Relaxed structures: Fd-3m HfMo2(100) on P42/nmc HfO2(100)

2 cells of HfMo2(100) on 3 of HfO2(100), with [011] along [001]; the film is strained by +0.3% and −3.3% in the plane and +1.6% along its normal. The learned potential PET-MAD placed the film on the substrate, for up to three pairs of terminations. DFT then relaxed up to 6 Å on each side of the interface, with the rest of the substrate held and the rest of the film rigid, and the same atoms of each slab alone.

The strained slab of Fd-3m HfMo2(100) alone (14 Hf and 28 Mo atoms), relaxed in r2SCAN+rVV10:
42
Lattice="0 5.1523 0 -10.6927 0 0 0 0 25.6" pbc="T T F"
Mo -10.181 5.072 6.785
Mo -8.021 5.072 6.782
Mo -4.833 5.073 6.787
Mo -2.673 5.071 6.781
Hf -9.099 2.496 7.692
Hf -3.753 2.496 7.692
Mo -6.427 1.221 8.545
Mo -1.08 1.222 8.545
Mo -6.426 3.768 8.545
Mo -1.08 3.768 8.546
Hf -9.099 5.071 9.591
Hf -3.754 5.071 9.592
Mo -10.434 2.494 10.489
Mo -7.766 2.494 10.49
Mo -5.088 2.494 10.49
Mo -2.419 2.494 10.489
Hf -6.426 5.071 11.444
Hf -1.08 5.071 11.444
Mo -9.1 1.206 12.409
Mo -3.754 1.206 12.409
Mo -9.098 3.783 12.408
Mo -3.752 3.783 12.408
Hf -6.426 2.494 13.367
Hf -1.08 2.494 13.367
Mo -10.433 5.069 14.31
Mo -7.763 5.069 14.309
Mo -5.087 5.069 14.31
Mo -2.416 5.069 14.309
Hf -9.098 2.496 15.265
Hf -3.752 2.496 15.265
Mo -6.422 1.209 16.198
Mo -1.076 1.209 16.198
Mo -6.424 3.785 16.201
Mo -1.077 3.785 16.201
Hf -9.096 5.074 17.132
Hf -3.749 5.074 17.132
Mo -10.353 2.5 18.091
Mo -7.835 2.492 18.089
Mo -5.007 2.5 18.091
Mo -2.488 2.492 18.089
Hf -6.428 5.09 18.835
Hf -1.082 5.09 18.835

The interface (47 Hf, 28 Mo and 66 O atoms), relaxed in r2SCAN+rVV10:
141
Lattice="0 5.1523 0 -10.6927 0 0 0 0 46.08" pbc="T T F"
O -8.911 0.911 7.067
O -5.347 0.911 7.067
O -1.782 0.911 7.067
O -8.912 3.343 7.133
O -5.348 3.343 7.133
O -1.783 3.343 7.133
Hf -7.129 2.046 7.407
Hf -3.565 2.046 7.407
Hf -0.001 2.046 7.407
Hf -8.91 4.676 8.672
Hf -5.346 4.676 8.672
Hf -1.782 4.676 8.672
O -10.692 0.693 8.919
O -7.127 0.693 8.919
O -3.563 0.693 8.919
O -7.129 3.313 8.966
O -3.565 3.313 8.966
O -0.001 3.313 8.966
O -8.912 4.135 10.732
O -5.348 4.135 10.732
O -1.784 4.135 10.732
O -8.91 1.568 10.888
O -5.346 1.568 10.888
O -1.782 1.568 10.888
Hf -10.691 2.522 10.899
Hf -7.126 2.522 10.899
Hf -3.562 2.522 10.899
Hf -8.911 0 12.572
Hf -5.346 0 12.572
Hf -1.782 0 12.572
O -7.128 1.038 12.572
O -3.564 1.038 12.572
O 0 1.038 12.572
O -7.128 3.615 12.572
O -3.564 3.615 12.572
O 0 3.615 12.572
O -8.911 1.538 14.354
O -5.346 1.538 14.354
O -1.782 1.538 14.354
Hf -7.128 2.576 14.354
Hf -3.564 2.576 14.354
Hf 0 2.576 14.354
O -8.911 4.114 14.354
O -5.346 4.114 14.354
O -1.782 4.114 14.354
Hf -8.911 0 16.136
Hf -5.346 0 16.136
Hf -1.782 0 16.136
O -7.128 1.038 16.136
O -3.564 1.038 16.136
O 0 1.038 16.136
O -7.128 3.615 16.136
O -3.564 3.615 16.136
O 0 3.615 16.136
O -8.911 1.538 17.918
O -5.346 1.538 17.918
O -1.782 1.538 17.918
Hf -7.128 2.576 17.918
Hf -3.564 2.576 17.918
Hf 0 2.576 17.918
O -8.911 4.114 17.918
O -5.346 4.114 17.918
O -1.782 4.114 17.918
Hf -8.911 0 19.7
Hf -5.346 0 19.7
Hf -1.782 0 19.7
O -7.128 1.038 19.7
O -3.564 1.038 19.7
O 0 1.038 19.7
O -7.128 3.615 19.7
O -3.564 3.615 19.7
O 0 3.615 19.7
O -8.922 1.538 21.407
Hf -0.037 2.525 21.417
Hf -7.159 2.604 21.516
O -8.862 4.102 21.451
O -1.855 4.141 21.464
O -5.234 4.163 21.545
O -1.82 1.521 21.558
O -5.363 1.586 21.631
Hf -3.548 2.666 21.56
O -0.029 3.713 23.057
Hf -8.951 5.088 23.217
Hf -5.535 0.06 23.341
O -10.656 1.137 23.259
O -7.316 1.168 23.338
O -7.141 3.738 23.252
Hf -1.801 5.125 23.348
O -3.22 3.525 23.44
O -3.615 0.938 23.499
Hf -0.011 2.634 24.794
O -5.35 3.925 25.005
O -8.982 4.025 24.964
O -5.58 1.28 25.11
Hf -3.853 2.421 25.14
Hf -7.28 2.611 25.2
O -0.983 4.532 25.186
O -1.808 1.911 25.257
O -9.151 1.452 25.488
Hf -10.267 4.921 26.639
Hf -5.363 5.035 26.885
Mo -1.541 2.292 27.382
Mo -9.235 2.32 27.561
Mo -6.824 2.556 27.946
Mo -3.811 2.453 27.978
Hf -2.539 4.972 28.645
Hf -7.994 5.014 28.794
Mo -10.673 1.143 29.468
Mo -10.676 3.677 29.493
Mo -5.294 1.143 29.661
Mo -5.292 3.732 29.663
Hf -8.024 2.44 30.608
Hf -2.574 2.412 30.58
Mo -9.338 5.008 31.507
Mo -6.636 5.013 31.53
Mo -3.935 4.996 31.51
Mo -1.262 4.999 31.472
Hf -10.645 2.428 32.468
Hf -5.298 2.428 32.468
Mo -7.971 1.14 33.424
Mo -2.624 1.14 33.424
Mo -7.973 3.716 33.426
Mo -2.626 3.716 33.426
Hf -10.644 5.006 34.375
Hf -5.297 5.006 34.375
Mo -9.307 2.428 35.325
Mo -6.633 2.429 35.324
Mo -3.961 2.428 35.325
Mo -1.287 2.429 35.324
Hf -7.97 5.006 36.255
Hf -2.623 5.006 36.255
Mo -10.645 1.145 37.246
Mo -5.298 1.145 37.246
Mo -10.641 3.713 37.243
Mo -5.295 3.713 37.243
Hf -7.971 2.433 38.097
Hf -2.625 2.433 38.097
Mo -9.118 5.006 39.014
Mo -6.825 5.007 39.014
Mo -3.771 5.006 39.014
Mo -1.479 5.007 39.014

The strained slab of Fd-3m HfMo2(100) alone (14 Hf and 28 Mo atoms), relaxed in r2SCAN+rVV10:
42
Lattice="0 5.1523 0 -10.6927 0 0 0 0 25.6" pbc="T T F"
Hf -10.576 4.979 6.777
Hf -5.23 4.979 6.777
Mo -9.152 2.402 7.509
Mo -6.654 2.403 7.509
Mo -3.806 2.402 7.509
Mo -1.308 2.403 7.509
Hf -7.903 4.978 8.506
Hf -2.557 4.978 8.506
Mo -10.576 1.121 9.392
Mo -5.23 1.121 9.392
Mo -10.577 3.683 9.392
Mo -5.23 3.683 9.392
Hf -7.903 2.401 10.36
Hf -2.557 2.401 10.36
Mo -9.248 4.977 11.319
Mo -6.559 4.977 11.319
Mo -3.902 4.977 11.319
Mo -1.213 4.977 11.319
Hf -10.577 2.401 12.26
Hf -5.23 2.401 12.26
Mo -7.903 1.113 13.217
Mo -2.556 1.113 13.217
Mo -7.905 3.689 13.219
Mo -2.558 3.689 13.219
Hf -10.576 4.979 14.168
Hf -5.229 4.979 14.168
Mo -9.239 2.401 15.117
Mo -6.565 2.402 15.117
Mo -3.893 2.401 15.117
Mo -1.219 2.402 15.117
Hf -7.902 4.979 16.048
Hf -2.555 4.979 16.048
Mo -10.577 1.118 17.039
Mo -5.231 1.118 17.039
Mo -10.573 3.686 17.036
Mo -5.227 3.686 17.036
Hf -7.903 2.405 17.89
Hf -2.557 2.405 17.89
Mo -9.05 4.979 18.806
Mo -6.757 4.98 18.807
Mo -3.703 4.979 18.806
Mo -1.411 4.98 18.807

The interface (47 Hf, 28 Mo and 66 O atoms), relaxed in r2SCAN+rVV10:
141
Lattice="0 5.1523 0 -10.6927 0 0 0 0 46.08" pbc="T T F"
O -8.911 0.911 6.948
O -5.347 0.911 6.948
O -1.782 0.911 6.948
O -8.912 3.343 7.014
O -5.348 3.343 7.014
O -1.783 3.343 7.014
Hf -7.129 2.046 7.288
Hf -3.565 2.046 7.288
Hf -0.001 2.046 7.288
Hf -8.91 4.676 8.553
Hf -5.346 4.676 8.553
Hf -1.782 4.676 8.553
O -10.692 0.693 8.8
O -7.127 0.693 8.8
O -3.563 0.693 8.8
O -7.129 3.313 8.847
O -3.565 3.313 8.847
O -0.001 3.313 8.847
O -8.912 4.135 10.613
O -5.348 4.135 10.613
O -1.784 4.135 10.613
O -8.91 1.568 10.769
O -5.346 1.568 10.769
O -1.782 1.568 10.769
Hf -10.691 2.522 10.78
Hf -7.126 2.522 10.78
Hf -3.562 2.522 10.78
Hf -8.911 0 12.453
Hf -5.346 0 12.453
Hf -1.782 0 12.453
O -7.128 1.038 12.453
O -3.564 1.038 12.453
O 0 1.038 12.453
O -7.128 3.615 12.453
O -3.564 3.615 12.453
O 0 3.615 12.453
O -8.911 1.538 14.235
O -5.346 1.538 14.235
O -1.782 1.538 14.235
Hf -7.128 2.576 14.235
Hf -3.564 2.576 14.235
Hf 0 2.576 14.235
O -8.911 4.114 14.235
O -5.346 4.114 14.235
O -1.782 4.114 14.235
Hf -8.911 0 16.017
Hf -5.346 0 16.017
Hf -1.782 0 16.017
O -7.128 1.038 16.017
O -3.564 1.038 16.017
O 0 1.038 16.017
O -7.128 3.615 16.017
O -3.564 3.615 16.017
O 0 3.615 16.017
O -8.911 1.538 17.799
O -5.346 1.538 17.799
O -1.782 1.538 17.799
Hf -7.128 2.576 17.799
Hf -3.564 2.576 17.799
Hf 0 2.576 17.799
O -8.911 4.114 17.799
O -5.346 4.114 17.799
O -1.782 4.114 17.799
Hf -8.911 0 19.581
Hf -5.346 0 19.581
Hf -1.782 0 19.581
O -7.128 1.038 19.581
O -3.564 1.038 19.581
O 0 1.038 19.581
O -7.128 3.615 19.581
O -3.564 3.615 19.581
O 0 3.615 19.581
O -8.971 1.528 21.323
O -5.306 1.569 21.318
Hf -0.013 2.585 21.338
Hf -7.138 2.527 21.382
Hf -3.564 2.625 21.392
O -8.923 4.073 21.355
O -5.266 4.11 21.387
O -1.807 4.157 21.365
O -1.794 1.536 21.471
O -7.151 0.871 22.787
O -0.079 3.66 23.104
Hf -8.912 5.129 23.11
Hf -1.782 0.042 23.191
O -10.668 1.087 23.213
O -3.657 1.06 23.224
O -7.091 3.523 23.195
Hf -5.421 5.112 23.162
O -3.397 3.667 23.268
O -5.625 1.396 24.832
O -8.772 1.473 24.788
O -1.885 1.773 24.82
Hf -10.647 2.557 24.826
Hf -3.899 2.48 24.894
O -8.961 4.035 24.902
O -5.335 4.033 24.992
Hf -7.184 2.766 25.182
O -1.141 4.451 25.244
Mo -8.373 0.174 26.447
Mo -2.548 0.468 26.389
Hf -5.585 0.051 26.801
Hf -0.164 4.845 27.204
Mo -1.554 2.25 27.94
Mo -9.514 2.363 27.976
Mo -4.146 2.435 28.03
Mo -7.04 2.527 28.049
Hf -2.903 4.978 29.039
Hf -8.24 5.024 29.138
Mo -5.554 1.166 29.899
Mo -0.225 3.645 29.942
Mo -5.556 3.731 29.899
Mo -0.217 1.102 29.961
Hf -8.237 2.417 30.93
Hf -2.894 2.393 30.899
Mo -6.868 4.979 31.84
Mo -1.553 4.954 31.847
Mo -9.562 4.975 31.88
Mo -4.216 4.968 31.854
Hf -5.543 2.388 32.818
Hf -0.197 2.388 32.818
Mo -8.218 1.1 33.777
Mo -2.871 1.1 33.777
Mo -8.216 3.677 33.775
Mo -2.869 3.677 33.775
Hf -5.53 4.964 34.718
Hf -0.183 4.964 34.718
Mo -6.868 2.387 35.639
Mo -1.521 2.387 35.639
Mo -9.55 2.389 35.699
Mo -4.204 2.389 35.699
Hf -8.188 4.962 36.615
Hf -2.842 4.962 36.615
Mo -5.532 1.097 37.601
Mo -0.186 1.097 37.601
Mo -5.54 3.676 37.602
Mo -0.194 3.676 37.602
Hf -8.153 2.386 38.362
Hf -2.807 2.386 38.362
Mo -6.87 4.965 39.15
Mo -1.524 4.965 39.15

The strained slab of Fd-3m HfMo2(100) alone (14 Hf and 28 Mo atoms), relaxed in r2SCAN+rVV10:
42
Lattice="0 5.1523 0 -10.6927 0 0 0 0 25.92" pbc="T T F"
Mo -2.864 1.068 6.597
Mo -8.196 4.855 6.672
Hf -5.598 4.893 7.34
Hf -0.111 4.892 7.341
Mo -9.386 2.285 8.024
Mo -7.04 2.29 8.023
Mo -1.474 2.238 8.142
Mo -4.242 2.236 8.156
Hf -2.86 4.845 9.111
Hf -8.213 4.85 9.265
Mo -5.549 3.553 10.034
Mo -0.172 3.551 10.038
Mo -5.548 1 10.079
Mo -0.173 1.001 10.08
Hf -8.208 2.264 11.04
Hf -2.86 2.265 11.031
Mo -9.548 4.835 12
Mo -6.846 4.834 11.982
Mo -4.181 4.828 11.995
Mo -1.523 4.83 11.975
Hf -5.521 2.254 12.943
Hf -0.175 2.254 12.943
Mo -8.196 0.966 13.901
Mo -2.849 0.966 13.901
Mo -8.194 3.542 13.899
Mo -2.847 3.542 13.899
Hf -5.508 4.829 14.843
Hf -0.161 4.829 14.843
Mo -9.528 2.254 15.823
Mo -6.846 2.252 15.763
Mo -4.182 2.254 15.823
Mo -1.499 2.252 15.763
Hf -8.166 4.827 16.739
Hf -2.82 4.827 16.739
Mo -5.51 0.962 17.726
Mo -0.164 0.962 17.726
Mo -5.518 3.541 17.727
Mo -0.172 3.541 17.727
Hf -8.131 2.251 18.487
Hf -2.785 2.251 18.487
Mo -6.848 4.83 19.275
Mo -1.502 4.83 19.275
